Relaxed point defects in Li3W2N5 (Cmc21)

Each is one defect in a periodic cell, named by the atoms that it adds and removes. Nearby atoms may have rearranged, and its site needn't be the most stable one. Unless it was free, the lattice is the bulk crystal's, which may come from another functional.

One interstitial H atom (HLi24N40W16, charge +1), loosely relaxed in r2SCAN+rVV10:
81
Lattice="-8.0451 -2.8959 5.3 8.0451 2.8959 5.3 -8.0451 8.6876 0" pbc="T T T"
N -1.677 4.987 1.887
N -9.702 7.897 1.878
N -6.393 7.958 1.901
N 0.026 1.829 2.106
N -3.001 1.89 2.094
N -8.066 4.759 2.113
N -5.062 4.78 2.093
N -3.024 7.676 2.092
W -1.628 0.95 2.639
Li -4.8 1.005 2.611
W 1.636 1 2.617
Li -0.025 3.849 2.622
Li -11.278 6.674 2.559
Li -8.063 6.721 2.618
Li -4.767 6.714 2.644
W -1.638 6.74 2.635
Li -3.294 3.848 2.663
W -6.447 3.856 2.653
N -6.455 -2.113 4.504
Li -4.723 -0.964 4.473
N -1.667 0.791 4.534
N 1.675 0.829 4.485
N -9.722 3.686 4.537
N -1.669 6.583 4.533
N 1.635 6.586 4.543
N -6.391 3.672 4.553
N -13.114 3.921 4.743
N -3.017 3.895 4.743
N -0.01 3.928 4.748
N -11.034 6.778 4.666
N -8.046 6.825 4.73
N -5.057 6.791 4.72
N -8.051 1.028 4.768
N -5.042 0.967 4.774
N 2.996 3.905 4.817
N -3.034 9.69 4.763
N -0.013 9.706 4.755
Li -8.077 -0.94 5.23
Li -0.022 1.974 5.247
W -6.432 7.736 5.246
W -9.682 1.936 5.287
W -6.43 1.923 5.303
Li -3.293 1.962 5.307
W -14.502 4.838 5.285
Li -8.061 4.843 5.261
Li -4.781 4.839 5.313
W -1.635 4.831 5.286
W 1.594 4.845 5.313
Li -11.329 4.853 5.308
Li 4.767 4.861 5.312
W -9.675 7.718 5.264
Li -3.278 7.723 5.295
Li -0.021 7.733 5.271
Li 3.258 7.739 5.303
W -1.637 10.622 5.281
Li 3.277 1.979 5.375
H -4.743 -0.348 6.538
N -6.401 7.883 7.139
N -6.398 2.083 7.202
N -1.659 4.98 7.187
N 1.613 4.997 7.211
N -9.731 7.869 7.166
N -4.978 -0.898 7.378
N -3.043 1.866 7.391
N -0.033 1.854 7.374
N -8.062 4.749 7.395
N -5.056 4.774 7.4
N -3.027 7.644 7.37
N 2.996 1.888 7.507
W -1.651 0.936 7.919
W 1.566 0.929 7.912
W -6.444 3.846 7.942
Li -0.026 3.827 7.925
Li -8.059 6.708 7.888
Li -4.781 6.717 7.943
W -1.638 6.731 7.936
Li -3.281 3.835 7.95
Li -11.29 6.704 7.988
Li -4.794 1.076 8.129
N -1.674 0.782 9.819
N -3.017 3.896 10.035

One interstitial H atom (HLi24N40W16, charge -1), loosely relaxed in r2SCAN+rVV10:
81
Lattice="-8.0451 -2.8959 5.3 8.0451 2.8959 5.3 -8.0451 8.6876 0" pbc="T T T"
N -6.334 7.836 1.844
N 0.092 1.768 1.889
N -1.657 5.002 1.874
N -9.603 7.942 1.885
N -3.105 1.846 1.975
N -8.026 4.769 2.1
N -5.004 4.763 2.107
N -3 7.679 2.093
Li -4.792 0.917 2.646
W 1.637 0.934 2.557
W -1.659 1.125 2.649
Li -0.052 3.702 2.622
W -6.409 3.856 2.645
Li -4.761 6.724 2.646
W -1.618 6.746 2.639
Li -11.283 6.781 2.598
Li -8.026 6.766 2.567
Li -3.201 3.78 2.698
H -1.355 2.651 3.409
N -6.366 -2.111 4.474
N -1.8 0.721 4.542
N 1.572 0.817 4.482
N -6.393 3.702 4.546
N -1.656 6.612 4.541
N 1.65 6.605 4.535
N -9.696 3.716 4.555
N -8.054 1.047 4.724
N -5.061 1.009 4.737
N -13.083 3.876 4.694
N 2.983 3.911 4.714
N -11.082 6.732 4.714
N -8.054 6.825 4.714
N -5.05 6.833 4.704
N 0.01 9.722 4.738
N -3.02 3.945 4.808
N -0.012 3.971 4.807
N -3.006 9.713 4.81
Li -8.012 -0.953 5.166
Li -0.12 1.947 5.193
Li 4.771 4.853 5.224
W -6.454 7.755 5.237
Li -4.768 -0.956 5.28
W -6.441 1.943 5.288
W -9.67 1.952 5.277
Li -3.295 1.96 5.321
Li 3.243 1.954 5.263
W -14.453 4.826 5.253
Li -11.341 4.831 5.306
Li -8.04 4.874 5.264
Li -4.791 4.893 5.297
W -1.628 4.878 5.331
W 1.622 4.855 5.295
W -9.712 7.689 5.26
Li -3.288 7.774 5.308
Li 0 7.775 5.265
Li 3.275 7.751 5.312
W -1.598 10.65 5.319
N -6.409 7.886 7.142
N -6.415 2.091 7.189
N -1.645 5.018 7.232
N 1.661 5.001 7.198
N -9.723 7.866 7.174
N 2.997 1.891 7.341
N -4.996 -1.032 7.357
N -3.027 1.882 7.399
N -0.018 1.855 7.369
N -8.045 4.761 7.395
N -5.046 4.775 7.376
N -3.001 7.685 7.39
Li -4.786 0.911 7.928
W -1.634 0.937 7.914
W 1.615 0.952 7.887
W -6.43 3.848 7.932
Li -3.278 3.835 7.942
Li 0.003 3.825 7.895
Li -8.055 6.742 7.902
Li -4.784 6.739 7.925
Li -11.307 6.73 8.002
W -1.609 6.777 7.956
N -1.643 0.809 9.807
N -3.015 3.929 10.021

One interstitial H atom (HLi24N40W16, atomic moments summing to 0.9 μB), loosely relaxed in r2SCAN+rVV10:
81
Lattice="-8.0451 -2.8959 5.3 8.0451 2.8959 5.3 -8.0451 8.6876 0" pbc="T T T"
N -1.67 4.987 1.895
N -9.697 7.877 1.871
N -6.398 7.944 1.895
N 0.02 1.813 2.135
N -3.015 1.901 2.083
N -8.065 4.758 2.12
N -5.059 4.772 2.099
N -3.022 7.673 2.096
Li -11.268 6.676 2.546
W -1.645 0.94 2.626
Li -4.796 0.998 2.592
W 1.648 0.991 2.628
Li -0.023 3.816 2.633
Li -8.059 6.741 2.592
Li -4.785 6.723 2.641
W -1.635 6.741 2.642
Li -3.287 3.836 2.666
W -6.448 3.854 2.659
Li -4.719 -0.962 4.432
N -6.451 -2.09 4.495
N -1.662 0.797 4.538
N 1.662 0.827 4.508
N -9.714 3.689 4.544
N -1.66 6.585 4.541
N 1.631 6.587 4.547
N -6.398 3.675 4.559
N -13.099 3.903 4.74
N -3.019 3.903 4.748
N -11.045 6.771 4.654
N -8.047 6.838 4.722
N -5.046 6.777 4.709
N -3.042 9.683 4.747
N -8.055 1.026 4.778
N -5.046 0.974 4.765
N -0.011 3.926 4.76
N 2.995 3.91 4.82
N -0.013 9.723 4.789
Li -8.078 -0.958 5.23
Li -0.027 1.95 5.239
W -6.422 7.729 5.244
W -9.681 1.938 5.295
W -6.433 1.923 5.306
Li -3.276 1.954 5.304
W -14.478 4.848 5.282
Li -4.785 4.848 5.314
W -1.633 4.832 5.294
W 1.592 4.845 5.319
Li -11.332 4.858 5.304
Li -8.059 4.87 5.266
Li 4.78 4.86 5.314
W -9.685 7.721 5.253
Li -3.284 7.73 5.287
Li 3.253 7.748 5.307
Li -0.02 7.765 5.281
W -1.65 10.632 5.27
Li 3.274 1.966 5.37
H -4.763 -0.379 6.515
N -6.41 7.866 7.145
N -6.405 2.085 7.204
N -1.656 4.978 7.195
N 1.608 4.996 7.216
N -9.725 7.864 7.162
N -4.972 -0.877 7.393
N -3.049 1.882 7.381
N -0.033 1.85 7.385
N -8.061 4.756 7.405
N -5.056 4.771 7.402
N -3.028 7.634 7.371
N 3.006 1.886 7.492
W -1.66 0.938 7.909
W 1.573 0.924 7.904
W -6.446 3.846 7.946
Li -0.026 3.807 7.932
Li -8.066 6.731 7.9
W -1.635 6.731 7.942
Li -3.281 3.831 7.953
Li -11.284 6.718 7.978
Li -4.796 6.722 7.951
Li -4.775 1.068 8.122
N -1.67 0.806 9.807
N -3.021 3.906 10.042

One interstitial H atom (HLi24N40W16, charge +1), relaxed in HSE06:
81
Lattice="-8.0451 -2.8959 5.3 8.0451 2.8959 5.3 -8.0451 8.6876 0" pbc="T T T"
N -1.675 4.995 1.881
N -9.703 7.905 1.873
N -6.395 7.967 1.896
N 0.027 1.82 2.117
N -2.991 1.886 2.098
N -8.066 4.754 2.12
N -5.073 4.777 2.096
N -3.014 7.671 2.097
W -1.628 0.948 2.639
Li -4.803 1.005 2.603
W 1.635 0.997 2.625
Li -0.022 3.849 2.622
W -6.447 3.855 2.65
Li -11.275 6.673 2.559
Li -8.066 6.717 2.62
Li -4.769 6.715 2.646
W -1.637 6.738 2.634
Li -3.291 3.849 2.663
N -6.451 -2.119 4.498
Li -4.724 -0.962 4.462
N -1.67 0.782 4.527
N 1.668 0.817 4.484
N -9.722 3.677 4.529
N -6.392 3.665 4.543
N -1.67 6.575 4.527
N 1.637 6.578 4.533
N -3.007 3.899 4.748
N -11.029 6.785 4.675
N -8.049 6.83 4.74
N -5.069 6.795 4.727
N -8.051 1.035 4.775
N -5.053 0.971 4.77
N -13.124 3.927 4.75
N -0.009 3.935 4.756
N 2.987 3.911 4.815
N -3.02 9.693 4.767
N -0.012 9.715 4.764
Li -8.075 -0.938 5.227
W -6.436 7.735 5.247
W -9.68 1.937 5.287
W -6.429 1.924 5.298
Li -3.293 1.962 5.308
Li -0.027 1.978 5.251
W -14.502 4.841 5.286
Li -8.061 4.843 5.26
Li -4.784 4.838 5.312
W -1.634 4.832 5.285
W 1.595 4.847 5.308
Li -11.325 4.853 5.308
Li 4.768 4.863 5.312
W -9.678 7.72 5.264
Li -3.277 7.722 5.296
Li -0.021 7.736 5.267
Li 3.256 7.739 5.302
W -1.636 10.624 5.281
Li 3.278 1.981 5.368
H -4.765 -0.368 6.552
N -6.401 7.891 7.135
N -6.397 2.093 7.19
N -1.659 4.988 7.18
N 1.615 5.006 7.199
N -9.731 7.878 7.16
N -4.987 -0.908 7.393
N -0.031 1.844 7.385
N -3.029 1.866 7.396
N -8.062 4.743 7.404
N -5.068 4.773 7.403
N -3.017 7.64 7.375
N 2.988 1.883 7.502
W -1.651 0.935 7.919
W 1.571 0.929 7.912
W -6.444 3.846 7.938
Li -0.025 3.826 7.922
Li -8.059 6.706 7.888
Li -4.782 6.718 7.944
W -1.637 6.73 7.934
Li -3.281 3.839 7.951
Li -11.285 6.702 7.988
Li -4.789 1.077 8.124
N -1.673 0.775 9.814
N -3.006 3.901 10.042

One interstitial H atom (HLi24N40W16, atomic moments summing to 0.9 μB), relaxed in HSE06:
81
Lattice="-8.0451 -2.8959 5.3 8.0451 2.8959 5.3 -8.0451 8.6876 0" pbc="T T T"
N -1.669 4.996 1.888
N -9.699 7.879 1.865
N -6.397 7.95 1.886
N -3.003 1.896 2.082
N -8.065 4.75 2.128
N -5.069 4.768 2.104
N -3.01 7.67 2.101
N 0.021 1.796 2.151
Li -11.267 6.676 2.547
W -1.646 0.935 2.623
Li -4.795 1 2.584
W 1.655 0.987 2.632
Li -0.021 3.807 2.632
Li -8.058 6.739 2.588
Li -4.786 6.724 2.642
W -1.634 6.741 2.641
Li -3.284 3.833 2.666
W -6.447 3.852 2.657
Li -4.72 -0.959 4.427
N -6.451 -2.094 4.488
N -1.663 0.786 4.534
N 1.657 0.813 4.507
N -9.716 3.68 4.537
N -1.663 6.576 4.534
N 1.633 6.58 4.538
N -6.399 3.668 4.551
N -13.109 3.908 4.747
N -11.038 6.779 4.661
N -8.049 6.848 4.728
N -5.058 6.782 4.714
N -8.055 1.033 4.784
N -5.058 0.981 4.761
N -3.009 3.906 4.753
N -0.011 3.934 4.766
N 2.985 3.916 4.82
N -3.031 9.686 4.753
N -0.014 9.731 4.807
Li -8.079 -0.957 5.231
Li -0.029 1.951 5.234
W -6.424 7.73 5.247
W -9.681 1.94 5.294
W -6.433 1.925 5.302
Li -3.275 1.952 5.304
Li -4.787 4.848 5.313
W -1.633 4.833 5.292
W 1.593 4.847 5.313
W -14.478 4.852 5.28
Li -11.332 4.86 5.304
Li -8.061 4.873 5.264
Li 4.781 4.861 5.312
W -9.687 7.724 5.252
Li -3.285 7.73 5.288
Li 3.251 7.749 5.308
Li -0.021 7.767 5.281
W -1.652 10.632 5.271
Li 3.271 1.965 5.363
H -4.763 -0.398 6.526
N -6.408 7.879 7.143
N -6.404 2.096 7.195
N -1.657 4.985 7.188
N 1.61 5.005 7.206
N -9.724 7.875 7.158
N -4.981 -0.88 7.402
N -0.03 1.846 7.391
N -3.037 1.879 7.386
N -8.062 4.751 7.413
N -5.067 4.768 7.406
N -3.017 7.63 7.377
N 2.996 1.883 7.492
W -1.657 0.939 7.909
W 1.575 0.928 7.905
W -6.446 3.846 7.943
Li -0.025 3.808 7.929
Li -8.066 6.731 7.903
W -1.635 6.728 7.941
Li -3.281 3.831 7.953
Li -11.281 6.721 7.98
Li -4.798 6.723 7.954
Li -4.776 1.066 8.119
N -1.671 0.798 9.799
N -3.01 3.911 10.047

One interstitial H atom (HLi24N40W16, charge -1), relaxed in HSE06:
81
Lattice="-8.0451 -2.8959 5.3 8.0451 2.8959 5.3 -8.0451 8.6876 0" pbc="T T T"
N -6.33 7.845 1.834
N 0.09 1.758 1.897
N -1.659 5.01 1.868
N -9.598 7.946 1.876
N -3.095 1.842 1.981
N -8.028 4.762 2.107
N -5.018 4.761 2.11
N -2.988 7.675 2.098
Li -4.797 0.917 2.645
W 1.637 0.933 2.554
W -1.662 1.117 2.648
Li -0.054 3.697 2.62
W -6.412 3.855 2.643
Li -4.763 6.726 2.646
W -1.617 6.745 2.638
Li -11.28 6.782 2.597
Li -8.024 6.765 2.565
Li -3.201 3.781 2.698
H -1.343 2.649 3.419
N -6.366 -2.12 4.468
N -1.803 0.715 4.534
N 1.571 0.807 4.473
N -9.697 3.708 4.546
N -6.394 3.695 4.538
N -1.657 6.602 4.534
N 1.651 6.596 4.527
N -5.072 1.014 4.74
N -8.055 1.054 4.733
N -13.092 3.88 4.697
N 2.973 3.914 4.719
N -11.072 6.738 4.721
N -8.056 6.834 4.724
N -5.06 6.837 4.707
N 0.012 9.729 4.746
N -3.009 3.947 4.813
N -0.012 3.975 4.815
N -2.995 9.716 4.815
Li -8.012 -0.953 5.169
Li -0.118 1.948 5.193
Li 4.773 4.851 5.224
W -6.453 7.757 5.235
Li -4.771 -0.956 5.281
W -6.441 1.946 5.285
W -9.67 1.954 5.275
Li -3.294 1.958 5.325
Li 3.244 1.953 5.263
W -14.453 4.827 5.251
Li -11.339 4.833 5.306
Li -8.041 4.877 5.262
Li -4.792 4.891 5.296
W -1.627 4.878 5.33
W 1.621 4.856 5.292
W -9.712 7.693 5.261
Li -3.287 7.775 5.308
Li 0 7.776 5.263
Li 3.274 7.751 5.309
W -1.597 10.651 5.317
N -6.408 7.896 7.134
N -6.412 2.101 7.18
N -1.646 5.026 7.224
N 1.661 5.01 7.189
N -9.723 7.876 7.167
N 2.987 1.887 7.346
N -5.006 -1.034 7.362
N -0.018 1.849 7.381
N -3.017 1.878 7.405
N -8.045 4.754 7.403
N -5.057 4.773 7.38
N -2.99 7.681 7.393
Li -4.788 0.912 7.929
W -1.634 0.936 7.916
W 1.615 0.951 7.886
W -6.43 3.847 7.93
Li -3.277 3.836 7.941
Li 0.002 3.824 7.895
Li -8.056 6.74 7.901
Li -4.785 6.74 7.925
Li -11.305 6.732 8.001
W -1.609 6.775 7.953
N -1.645 0.8 9.802
N -3.004 3.933 10.027
